Relaxed structures: Ia-3 Gd2O3(110) on R-3 Ba2BiSbO6(10-14)

2 cells of Gd2O3(110) on 3 of Ba2BiSbO6(10-14), with [001] along [3-2-1-1]; the film is strained by −2.0% and −2.4% in the plane and +1.8% along its normal. The learned potential PET-MAD placed the film on the substrate, for up to three pairs of terminations. DFT then relaxed up to 6 Å on each side of the interface, with the rest of the substrate held and the rest of the film rigid, and the same atoms of each slab alone.

The interface (36 Ba, 18 Bi, 80 Gd, 228 O and 18 Sb atoms), relaxed in r2SCAN+rVV10:
380
Lattice="6.0659 8.5422 0 -12.1319 8.5422 0 0 0 50.4" pbc="T T F"
O -5.33 4.128 6.977
O 0.736 4.127 6.977
O -7.76 8.415 7.001
O -1.694 8.415 7.001
O 4.372 8.415 7.001
O -5.33 12.67 6.977
Bi -3.491 4.116 7.844
Bi 2.575 4.116 7.844
Bi -3.491 12.658 7.844
Ba -0.309 1.986 7.969
Ba -6.43 6.211 8.007
Ba -0.364 6.211 8.007
Ba -6.375 10.528 7.969
Ba -0.309 10.528 7.969
Ba -6.43 14.754 8.007
O -3.215 6.399 8.25
O 2.851 6.398 8.25
Sb -9.206 8.392 8.227
Sb -3.14 8.392 8.227
Sb 2.926 8.392 8.227
O -9.432 10.375 8.221
O -3.366 10.375 8.221
O 2.7 10.375 8.221
O -3.215 14.941 8.25
O -11.082 8.336 8.8
O -5.016 8.336 8.8
O 1.05 8.336 8.8
O -1.263 3.992 9.52
O -7.329 12.534 9.52
O -1.263 12.534 9.52
O -4.406 4.204 9.824
O 1.66 4.204 9.824
O -4.406 12.746 9.824
O -8.178 8.436 9.886
O -2.112 8.436 9.886
O 3.954 8.436 9.886
Sb -0.008 4.117 11.007
O -6.267 6.109 11.015
O -0.201 6.109 11.015
Bi -6.111 8.407 11.046
Bi -0.045 8.407 11.046
Sb -6.074 12.659 11.007
Sb -0.008 12.659 11.007
O -6.267 14.651 11.015
Bi -6.111 16.949 11.046
O 0.227 2.135 11.087
Ba -3.036 6.146 11.071
Ba 3.03 6.146 11.071
Ba -9.134 10.631 11.064
Ba -3.068 10.631 11.064
Ba 2.998 10.631 11.064
O -5.839 10.677 11.087
O 0.227 10.677 11.087
Ba -3.036 14.688 11.071
O -1.538 3.924 12.294
O -7.604 12.466 12.294
O -1.538 12.466 12.294
O -10.349 8.226 12.496
O -4.283 8.226 12.496
O 1.783 8.226 12.496
O -4.816 4.332 12.579
O 1.25 4.332 12.579
O -4.816 12.874 12.579
O -7.561 8.635 12.781
O -1.495 8.635 12.781
O 4.571 8.635 12.781
Ba 0 2.033 14.032
Bi -3.033 4.162 14.041
Sb -9.099 8.433 14.041
Sb -3.033 8.433 14.041
Sb 3.033 8.433 14.041
O -9.387 10.41 14.02
O -3.321 10.41 14.02
O 2.745 10.41 14.02
Ba -6.066 10.575 14.032
Ba 0 10.575 14.032
Bi -9.099 12.704 14.041
Bi -3.033 12.704 14.041
Ba -6.066 6.291 14.05
Ba 0 6.291 14.05
O -8.811 6.456 14.061
O -2.745 6.456 14.061
O 3.321 6.456 14.061
Ba -6.066 14.833 14.05
O -10.637 8.231 15.301
O -4.571 8.231 15.301
O 1.495 8.231 15.301
O -1.25 3.991 15.503
O -7.316 12.534 15.503
O -1.25 12.534 15.503
O -7.849 8.64 15.586
O -1.783 8.64 15.586
O 4.283 8.64 15.586
O -4.528 4.4 15.788
O 1.538 4.4 15.788
O -4.528 12.942 15.788
Sb 0 4.198 17.048
O -6.354 6.175 17.027
O -0.288 6.175 17.027
Ba -3.033 6.34 17.039
Ba 3.033 6.34 17.039
Bi -6.066 8.469 17.048
Bi 0 8.469 17.048
Sb -6.066 12.741 17.048
Sb 0 12.741 17.048
O -6.354 14.717 17.027
Ba -3.033 14.883 17.039
Bi -6.066 17.012 17.048
O 0.288 2.221 17.068
Ba -9.099 10.598 17.057
Ba -3.033 10.598 17.057
Ba 3.033 10.598 17.057
O -5.778 10.764 17.068
O 0.288 10.764 17.068
O -1.538 3.996 18.308
O -7.604 12.539 18.308
O -1.538 12.539 18.308
O -10.349 8.299 18.51
O -4.283 8.299 18.51
O 1.783 8.299 18.51
O -4.816 4.405 18.593
O 1.25 4.405 18.593
O -4.816 12.947 18.593
O -7.561 8.708 18.795
O -1.495 8.708 18.795
O 4.571 8.708 18.795
O -9.311 10.539 19.909
O -3.287 10.528 19.861
O 2.689 10.499 19.862
Ba 0.017 10.634 19.93
Bi -3.089 12.843 19.892
Ba 0.045 1.959 20.021
Ba -0.063 6.432 20.046
O -8.813 6.527 20.018
Sb -3.03 8.507 20.049
Bi -9.132 12.73 20.018
Ba -5.923 6.482 20.124
O -2.785 6.515 20.056
Sb -9.073 8.537 20.087
Sb 2.991 8.559 20.09
Ba -6.069 10.481 20.057
Bi -3.043 4.179 20.162
O 3.204 6.56 20.152
Ba -6.037 15.212 20.151
O 1.304 8.381 21.3
O -10.57 8.484 21.338
O -4.515 8.475 21.336
O -1.067 3.819 21.39
O -1.702 8.755 21.478
O -7.786 8.642 21.587
O 4.204 8.703 21.611
O -1.177 12.728 21.621
O -4.71 13.142 21.632
O -7.356 12.175 21.721
O -4.545 4.736 21.83
O 1.632 4.188 21.996
Ba -3.019 10.843 22.539
Ba -8.631 6.407 22.812
O 1.046 10.825 22.791
O -0.046 6.203 22.942
Ba 2.86 6.461 22.898
Sb -6.171 13.039 22.949
O -6.19 14.999 22.922
Sb -0.109 4.279 22.998
Bi 0.099 8.854 23.109
Sb 0.126 12.526 23.057
Ba -3.014 6.646 23.217
Ba -9.133 10.515 23.169
Ba 3.565 10.092 23.707
O 0.576 2.783 24.049
O -1.796 4.251 23.986
O -5.832 5.681 23.953
O -4.955 12 24.017
O 1.723 8.289 24.205
O -1.233 11.677 24.214
O -3.338 9.066 24.422
O -7.518 13.09 24.357
Bi -5.36 9.457 24.537
Bi -5.77 16.316 24.545
O -9.771 7.683 24.609
O 3.676 7.871 25.792
O -6.069 8.06 25.896
O -3.112 6.236 25.976
O -5.841 14.848 25.993
Gd -2.458 4.093 26.113
O -9.17 10.094 26.072
Gd -2.131 10.318 26.115
O -1.443 2.084 26.224
Gd -5.435 5.821 26.219
O -0.196 9.537 26.243
Gd -5.457 12.582 26.177
Gd 0.835 2.134 26.292
Gd 3.846 5.746 26.341
O -4.733 10.479 26.294
Gd 1.222 7.887 26.409
O -4.567 3.751 26.475
O 1.654 5.639 26.484
O -7.627 5.841 26.546
Gd -8.347 7.972 26.498
O -7.292 12.486 27.142
Gd 4.135 9.034 27.728
O -11.755 9.038 27.869
O -2.821 9.043 27.947
O -1.54 11.554 27.912
O -1.543 4.639 28.019
Gd -5.126 8.963 27.954
Gd 0.638 10.954 28.026
O 1.506 3.093 28.092
Gd -2.426 6.831 28.052
O -4.522 13.181 28.052
O -0.197 7.209 28.234
O 1.936 9.099 28.175
Gd -8.462 11.008 28.189
Gd -5.437 15.332 28.242
O -4.795 6.793 28.274
O 4.392 6.808 28.307
O -9.356 7.215 28.342
O -7.329 9.102 28.269
Gd 0.633 5.115 28.445
Gd -2.347 13.596 28.426
O -4.465 3.712 29.711
O -1.685 1.572 29.813
Gd 0.616 1.806 29.838
O -4.764 10.112 29.846
Gd -2.394 10.324 29.792
O -7.496 12.266 29.864
O -7.223 6.091 30.037
O 1.871 6.1 30.028
Gd -2.22 3.823 30.067
Gd -8.265 8.094 30.125
Gd 0.846 8.108 30.064
O -0.194 10.1 30.118
Gd -5.246 12.349 30.095
O -9.323 10.095 30.192
Gd -5.025 5.824 30.327
O -2.711 6.078 30.264
O -5.736 14.585 30.331
O 0.034 3.889 30.414
Gd 4.056 5.832 30.351
O -2.973 12.391 30.416
Gd -8.074 11.163 31.768
Gd 1.025 11.163 31.768
O 0.318 0.827 31.877
O -9.303 7.025 31.856
O -0.205 7.025 31.856
O -7.234 9.011 31.932
O 1.864 9.011 31.932
O -2.715 9.369 31.877
Gd 1.019 5.146 32.017
Gd -5.033 9.442 32.02
Gd 4.066 9.442 32.02
Gd -2.014 13.688 32.017
O -4.701 7.228 32.109
O 4.398 7.228 32.109
O -2.841 3.055 32.164
O -5.896 4.631 32.179
O 3.203 4.631 32.179
O -5.874 11.597 32.164
Gd -2.392 7.154 32.272
Gd -5.425 15.696 32.272
O 0.158 3.82 33.626
O -2.875 12.362 33.626
Gd -8.443 8.238 33.698
Gd 0.656 8.238 33.698
O -9.022 10.492 33.72
O 0.077 10.492 33.72
Gd 0.835 1.687 33.948
O -2.991 5.656 33.868
Gd -5.233 5.958 33.949
Gd 3.866 5.958 33.949
Gd -2.198 10.229 33.948
O -6.024 14.198 33.868
O -7.474 6.261 34.031
O 1.625 6.261 34.031
O -1.441 1.425 34.177
Gd -2.019 3.679 34.199
O -4.474 9.967 34.177
Gd -5.052 12.222 34.199
O -10.622 8.098 34.271
O -1.523 8.098 34.271
Gd 1.024 4.762 35.625
Gd -2.008 13.304 35.625
O -4.566 7.286 35.719
O 4.532 7.286 35.719
O -7.622 8.864 35.734
O 1.477 8.864 35.734
O -5.762 4.687 35.789
O -8.795 13.229 35.789
Gd -2.384 6.772 35.88
Gd -8.464 11.017 35.877
Gd 0.634 11.017 35.877
Gd -5.417 15.315 35.88
O 1.35 2.547 36.021
O -3.229 2.907 35.966
O -1.161 4.893 36.041
O -1.683 11.09 36.021
O -6.262 11.449 35.966
O -4.194 13.435 36.041
Gd -5.421 9.299 36.13
Gd 3.678 9.299 36.13
O -10.503 8.017 37.485
O -1.405 8.017 37.485
O -7.751 5.865 37.582
O 1.348 5.865 37.582
Gd -5.428 6.073 37.559
Gd 3.671 6.073 37.559
O -1.163 1.817 37.721
O -4.196 10.359 37.721
Gd -2.2 3.825 37.809
Gd -8.263 8.094 37.807
Gd 0.836 8.094 37.807
Gd -5.233 12.367 37.809
O -3.236 5.833 37.897
O -6.269 14.375 37.897
O -8.779 10.322 38.033
O 0.32 10.322 38.033
Gd 1.031 1.571 38.055
O -6.026 8.171 38.13
O 3.073 8.171 38.13
Gd -2.002 10.113 38.055
Gd -1.993 6.912 39.441
Gd -5.026 15.454 39.441
O -3.246 2.744 39.51
O -5.741 5.062 39.533
O 3.358 5.062 39.533
O -6.279 11.286 39.51
O -1.143 4.741 39.589
O -4.176 13.283 39.589
Gd 1.034 5.174 39.679
Gd -5.023 9.415 39.684
Gd 4.075 9.415 39.684
Gd -1.999 13.716 39.679
O 0.186 0.376 39.847
O 1.369 2.977 39.784
O -2.847 8.918 39.847
O -1.664 11.519 39.784
O -8.899 7.351 39.869
O 0.2 7.351 39.869
Gd -8.469 11.425 39.91
Gd 0.63 11.425 39.91
Gd -2.371 3.93 41.316
O -2.991 6.173 41.293
O -5.886 8.061 41.281
O 3.213 8.061 41.281
Gd -5.404 12.473 41.316
O -6.024 14.716 41.293
O -9.066 9.936 41.535
O 0.033 9.936 41.535
O -1.423 1.975 41.637
Gd -5.236 5.933 41.61
Gd 3.863 5.933 41.61
O -4.456 10.517 41.637
Gd 0.798 1.702 41.681
Gd -2.235 10.244 41.681
O -7.506 5.683 41.81
O 1.593 5.683 41.81
O -4.545 3.799 41.922
Gd -8.092 7.96 41.942
Gd 1.007 7.959 41.942
O -7.578 12.341 41.922
Gd -5.025 8.901 43.147
Gd 4.074 8.901 43.147
O -1.519 4.586 43.241
O -11.898 8.826 43.186
O -2.799 8.826 43.186
O -4.552 13.128 43.241
Gd -2.426 6.726 43.338
Gd -8.454 11.007 43.317
Gd 0.645 11.007 43.317
Gd -5.46 15.268 43.338
O 1.602 3.088 43.379
O -1.431 11.63 43.379
Gd 0.514 4.988 43.545
O -9.303 7.047 43.506
O -0.204 7.047 43.506
Gd -2.519 13.53 43.545
O -4.666 6.745 43.574
O 4.433 6.745 43.574
O -7.12 9.369 43.575
O 1.979 9.369 43.575

The strained slab of Ia-3 Gd2O3(110) alone (80 Gd and 120 O atoms), relaxed in r2SCAN+rVV10:
200
Lattice="6.0659 8.5422 0 -12.1319 8.5422 0 0 0 30.72" pbc="T T F"
O -2.929 6.19 6.547
O -5.933 8.025 6.482
O 3.166 8.025 6.482
O -5.962 14.732 6.547
Gd -2.408 4.037 6.631
Gd -5.441 12.58 6.631
O -1.313 2.122 6.741
O -9.204 9.718 6.694
O -0.105 9.718 6.694
O -4.346 10.664 6.741
Gd -5.237 5.983 6.841
Gd 3.862 5.983 6.841
Gd 0.863 1.729 6.897
Gd -2.17 10.271 6.897
O -7.455 5.662 7.056
O 1.644 5.662 7.056
Gd -8.034 7.91 7.051
Gd 1.065 7.91 7.051
O -4.433 3.817 7.152
O -7.466 12.359 7.151
Gd -5.063 9.09 8.244
Gd 4.036 9.09 8.244
O 0.288 0.44 8.525
O 1.492 2.97 8.522
O -1.564 4.566 8.545
O -2.745 8.982 8.525
O -1.54 11.512 8.522
O -4.597 13.108 8.545
Gd -8.439 11 8.598
Gd 0.66 11 8.598
Gd -2.399 6.754 8.65
Gd -5.432 15.297 8.65
O -4.735 6.839 8.806
O 4.364 6.839 8.806
O -9.304 7.152 8.812
O -0.205 7.152 8.812
O -7.245 9.111 8.795
O 1.854 9.111 8.795
Gd 0.663 5.031 8.931
Gd -2.37 13.573 8.931
O -4.465 3.724 10.276
O -7.498 12.266 10.276
O -1.716 1.569 10.351
Gd 0.62 1.772 10.377
O -4.749 10.111 10.351
Gd -2.413 10.314 10.377
O -7.231 6.062 10.535
O 1.867 6.062 10.535
Gd -2.215 3.796 10.616
Gd -8.262 8.083 10.615
Gd 0.836 8.082 10.615
Gd -5.248 12.339 10.616
O -9.304 10.088 10.677
O -0.205 10.088 10.677
Gd -5.039 5.832 10.849
Gd 4.06 5.832 10.849
O -2.711 6.04 10.822
O -5.743 14.582 10.822
O 0.049 3.855 10.934
O -2.984 12.397 10.934
Gd -8.08 11.145 12.285
Gd 1.019 11.145 12.285
O 0.312 0.809 12.393
O -9.309 7.008 12.373
O -0.21 7.008 12.373
O -7.24 8.994 12.448
O 1.859 8.994 12.448
O -2.721 9.351 12.393
Gd 1.014 5.129 12.534
Gd -5.038 9.425 12.537
Gd 4.06 9.425 12.537
Gd -2.019 13.671 12.534
O -4.706 7.211 12.625
O 4.393 7.211 12.625
O -2.847 3.037 12.681
O -5.902 4.613 12.696
O 3.197 4.613 12.696
O -5.88 11.579 12.681
Gd -2.398 7.137 12.789
Gd -5.431 15.679 12.789
O 0.152 3.803 14.143
O -2.881 12.345 14.143
Gd -8.448 8.22 14.215
Gd 0.65 8.22 14.215
O -9.028 10.474 14.236
O 0.071 10.474 14.236
O -2.996 5.638 14.384
O -6.029 14.181 14.384
Gd 0.829 1.67 14.465
Gd -5.238 5.94 14.466
Gd 3.861 5.94 14.466
O -7.48 6.244 14.548
O 1.619 6.244 14.548
Gd -2.204 10.212 14.465
O -1.446 1.408 14.694
Gd -2.025 3.662 14.716
O -4.479 9.95 14.694
Gd -5.058 12.204 14.716
O -10.628 8.081 14.788
O -1.529 8.081 14.788
Gd 1.019 4.744 16.142
Gd -2.014 13.287 16.142
O -4.572 7.269 16.235
O 4.527 7.269 16.235
O -5.768 4.67 16.305
O -7.627 8.847 16.25
O 1.472 8.847 16.25
O -8.801 13.212 16.305
Gd -2.39 6.755 16.396
Gd -8.47 11 16.393
Gd 0.629 11 16.393
Gd -5.423 15.297 16.396
O 1.344 2.53 16.538
O -3.235 2.889 16.483
O -1.689 11.072 16.538
O -6.268 11.431 16.483
O -1.167 4.876 16.558
Gd -5.427 9.282 16.647
Gd 3.672 9.282 16.647
O -4.2 13.418 16.558
O -10.509 8 18.002
O -1.41 8 18.002
O -7.756 5.848 18.098
O 1.342 5.848 18.098
Gd -5.433 6.055 18.075
Gd 3.666 6.055 18.075
O -1.169 1.8 18.238
O -4.202 10.342 18.238
Gd -2.206 3.808 18.325
Gd -8.269 8.076 18.324
Gd 0.83 8.076 18.324
Gd -5.239 12.35 18.325
O -3.242 5.816 18.413
O -6.275 14.358 18.413
O -8.784 10.305 18.549
O 0.314 10.305 18.549
Gd 1.025 1.554 18.572
O -6.032 8.154 18.646
O 3.067 8.154 18.646
Gd -2.008 10.096 18.572
O -3.252 2.727 20.027
O -5.747 5.045 20.05
O 3.352 5.045 20.05
Gd -1.999 6.894 19.958
O -6.285 11.269 20.027
Gd -5.032 15.436 19.958
O -1.149 4.724 20.106
O -4.182 13.266 20.106
Gd 1.028 5.156 20.196
Gd -5.029 9.398 20.201
Gd 4.07 9.398 20.201
Gd -2.004 13.699 20.196
O 1.363 2.96 20.301
O -1.67 11.502 20.301
O 0.18 0.358 20.364
O -8.905 7.334 20.385
O 0.194 7.334 20.385
O -2.853 8.9 20.364
Gd -8.475 11.408 20.427
Gd 0.624 11.408 20.427
Gd -2.377 3.913 21.833
O -2.996 6.156 21.809
O -5.891 8.044 21.798
O 3.208 8.044 21.798
Gd -5.41 12.455 21.833
O -6.029 14.698 21.809
Gd -5.242 5.915 22.127
Gd 3.857 5.915 22.127
O -9.072 9.918 22.052
O 0.027 9.918 22.052
Gd 0.793 1.684 22.198
O -1.429 1.958 22.154
Gd -2.24 10.226 22.198
O -4.461 10.5 22.154
O -7.511 5.665 22.326
O 1.588 5.665 22.326
O -4.551 3.782 22.439
O -7.584 12.324 22.439
Gd -8.098 7.942 22.459
Gd 1.001 7.942 22.459
O -11.903 8.809 23.703
O -2.804 8.809 23.703
Gd -5.031 8.884 23.664
Gd 4.068 8.884 23.664
O -1.524 4.569 23.757
Gd -8.46 10.989 23.834
Gd 0.639 10.989 23.834
O -4.557 13.111 23.757
O 1.597 3.071 23.896
Gd -2.432 6.709 23.855
O -1.436 11.613 23.896
Gd -5.465 15.251 23.855
O -9.309 7.03 24.023
O -0.21 7.03 24.023
Gd 0.508 4.971 24.061
O -4.672 6.728 24.09
O 4.427 6.728 24.09
O -7.125 9.352 24.091
O 1.973 9.352 24.091
Gd -2.525 13.513 24.061

The strained slab of Ia-3 Gd2O3(110) alone (80 Gd and 120 O atoms), relaxed in r2SCAN+rVV10:
200
Lattice="6.0659 8.5422 0 -12.1319 8.5422 0 0 0 30.72" pbc="T T F"
O -4.281 3.649 6.529
O -2.836 6.42 6.482
O -6.117 7.843 6.49
O 2.982 7.843 6.49
Gd -9.518 12.211 6.477
O -7.314 12.191 6.53
Gd -0.419 12.211 6.477
O -5.869 14.962 6.482
O 0.439 4.008 6.703
Gd -6.903 9.974 6.699
Gd 2.196 9.974 6.699
O -2.594 12.55 6.703
Gd -0.803 5.795 6.751
O -9.251 10.148 6.823
O -0.152 10.148 6.823
Gd -3.836 14.337 6.751
O -1.757 1.814 6.903
Gd -3.947 8.267 6.931
Gd 5.152 8.267 6.931
O -4.79 10.356 6.903
Gd -3.817 5.053 8.155
O -8.949 7.046 8.205
O 0.15 7.046 8.205
Gd -6.851 13.595 8.155
O -6.185 4.827 8.301
O 2.914 4.827 8.301
Gd -0.568 2.807 8.433
Gd -3.601 11.35 8.433
O 0.405 0.781 8.467
Gd -6.694 7.081 8.51
Gd 2.405 7.081 8.51
O -2.628 9.323 8.467
O -1.607 4.862 8.562
O -4.64 13.405 8.562
O -4.456 7.173 8.82
O 4.643 7.173 8.82
Gd -9.549 9.139 8.812
Gd -0.45 9.139 8.812
O -7.199 9.31 8.786
O 1.9 9.31 8.786
Gd -0.423 5.887 10.239
Gd -3.456 14.43 10.239
O -1.621 1.783 10.297
O -4.108 4.124 10.283
O -4.654 10.325 10.297
O -7.141 12.666 10.283
O 0.438 3.753 10.38
O -2.595 12.295 10.38
Gd 2.639 4.186 10.477
Gd -3.469 8.434 10.465
Gd 5.63 8.434 10.465
Gd -0.394 12.728 10.477
O -7.346 6.351 10.616
O 1.753 6.351 10.616
O -10.383 7.915 10.64
O -1.284 7.914 10.64
O -9.174 10.524 10.569
O -0.075 10.524 10.569
Gd -6.841 10.447 10.716
Gd 2.258 10.447 10.716
Gd -0.782 2.975 12.145
O -4.313 7.1 12.073
O 4.786 7.1 12.073
Gd -3.815 11.517 12.145
O -1.361 5.229 12.167
O -4.394 13.771 12.167
O -7.461 8.936 12.315
O 1.638 8.936 12.315
Gd -3.636 4.967 12.395
Gd -9.704 9.237 12.396
Gd -0.605 9.237 12.396
Gd -6.669 13.509 12.395
O 0.187 0.999 12.478
O -2.846 9.541 12.478
O -5.912 4.705 12.624
O 3.187 4.705 12.624
Gd -6.49 6.959 12.646
Gd 2.609 6.959 12.646
O -2.961 2.836 12.718
O -5.994 11.378 12.718
Gd -3.446 8.041 14.072
Gd 5.653 8.041 14.072
O 0.04 3.602 14.181
O -10.233 7.967 14.236
O -1.134 7.967 14.236
O -9.037 10.566 14.166
O 0.062 10.566 14.166
O -2.994 12.144 14.181
Gd -0.803 5.755 14.324
Gd -6.855 10.052 14.327
Gd 2.244 10.052 14.327
Gd -3.836 14.297 14.324
O -7.7 6.186 14.413
O 1.399 6.186 14.413
O -3.121 5.827 14.468
O -5.632 8.173 14.488
O 3.467 8.173 14.488
O -6.154 14.37 14.468
Gd 2.24 4.037 14.577
Gd -0.793 12.579 14.577
O -2.842 2.755 15.932
O -5.875 11.297 15.932
O -0.09 0.603 16.029
O -3.123 9.145 16.029
Gd -9.898 9.352 16.006
Gd -0.799 9.352 16.006
O -5.634 5.097 16.168
O 3.465 5.097 16.168
Gd -0.602 2.831 16.255
Gd -6.671 7.105 16.256
Gd 2.428 7.105 16.256
O -7.707 9.113 16.344
O 1.392 9.113 16.344
Gd -3.635 11.373 16.255
Gd -3.44 4.851 16.502
O -1.118 5.06 16.48
Gd -6.473 13.393 16.502
O -4.151 13.602 16.48
O 1.635 2.909 16.577
O -1.398 11.451 16.577
Gd -6.479 10.171 17.933
Gd 2.62 10.171 17.933
O -7.708 6.034 18.021
O 1.391 6.034 18.021
O -10.219 8.378 18.042
O -1.12 8.378 18.042
O -5.639 8.02 18.096
O 3.46 8.02 18.096
Gd 2.615 4.155 18.182
Gd -3.438 8.451 18.185
Gd 5.661 8.451 18.185
Gd -0.419 12.697 18.182
O -1.246 2.063 18.329
O -4.301 3.639 18.344
O -3.106 6.237 18.273
O -4.279 10.605 18.329
O -7.334 12.182 18.344
O -6.139 14.779 18.273
Gd -0.797 6.163 18.437
Gd -3.83 14.705 18.437
O 1.737 2.835 19.733
O -1.296 11.377 19.733
Gd -6.857 7.247 19.82
Gd 2.242 7.247 19.82
O -7.446 9.491 19.827
O 1.653 9.491 19.827
O -1.399 4.652 20.003
O -4.432 13.194 20.003
Gd -3.635 4.975 20.058
O -5.877 5.283 20.127
O 3.222 5.283 20.127
Gd -9.703 9.231 20.051
Gd -0.604 9.231 20.051
Gd -6.668 13.517 20.058
O 0.174 0.44 20.325
Gd -0.411 2.683 20.288
O -2.858 8.982 20.325
Gd -3.444 11.225 20.288
O -9.043 7.089 20.399
O 0.056 7.089 20.399
Gd 2.643 3.806 21.717
Gd -0.39 12.349 21.717
O -4.174 3.687 21.823
O -2.983 6.3 21.83
O -5.979 7.907 21.792
O 3.12 7.907 21.792
O -7.207 12.229 21.823
O -6.016 14.842 21.83
Gd -0.821 5.77 22.047
Gd -6.846 10.05 21.973
Gd 2.253 10.05 21.973
Gd -3.854 14.312 22.047
O -1.602 1.913 22.09
O 0.433 3.897 22.12
O -9.177 10.114 22.066
O -0.078 10.114 22.066
O -4.635 10.455 22.09
O -2.6 12.44 22.12
Gd -3.757 8.325 22.367
Gd 5.342 8.325 22.367
O -6.143 4.96 23.528
O 2.956 4.96 23.528
Gd -3.873 5.162 23.542
O -8.919 7.083 23.48
O 0.18 7.083 23.48
Gd -6.906 13.704 23.542
Gd -0.564 2.871 23.692
Gd -6.618 7.125 23.727
Gd 2.481 7.125 23.727
Gd -3.597 11.414 23.692
O 0.565 0.991 23.837
O -2.468 9.534 23.837
O -1.802 4.587 23.882
Gd -9.413 9.071 23.914
Gd -0.314 9.071 23.914
O -4.835 13.129 23.882
O -7.251 9.323 24.029
O 1.848 9.323 24.029
O -4.478 7.163 24.091
O 4.621 7.163 24.091
